Relaxed crystal structures

ScTiRh2 (I4/mmm), relaxed in r2SCAN:
{"group": "I4/mmm", "cell": {"a": 4.38, "c": 6.51}, "sites": [["Rh", "4d", 0, 0.5, 0.25], ["Ti", "2a", 0, 0, 0], ["Sc", "2b", 0, 0, 0.5]]}

TiPtAl2 (Cmcm), relaxed in r2SCAN:
{"group": "Cmcm", "cell": {"a": 4.119, "b": 9.616, "c": 6.486}, "sites": [["Ti", "4c", 0, 0.0726, 0.25], ["Pt", "4c", 0, 0.7965, 0.25], ["Al", "8f", 0, 0.3658, 0.0455]]}

Rh2TiAl (P4/mmm), relaxed in r2SCAN:
{"group": "P4/mmm", "cell": {"a": 3.098, "c": 5.875}, "sites": [["Ti", "1a", 0, 0, 0], ["Al", "1b", 0, 0, 0.5], ["Rh", "2h", 0.5, 0.5, 0.2512]]}

Rh2TiAl (P63/mmc), relaxed in r2SCAN:
{"group": "P6_3/mmc", "cell": {"a": 4.075, "c": 8.428}, "sites": [["Al", "2a", 0, 0, 0], ["Ti", "2c", "1/3", "2/3", 0.25], ["Rh", "4f", "1/3", "2/3", 0.5967]]}
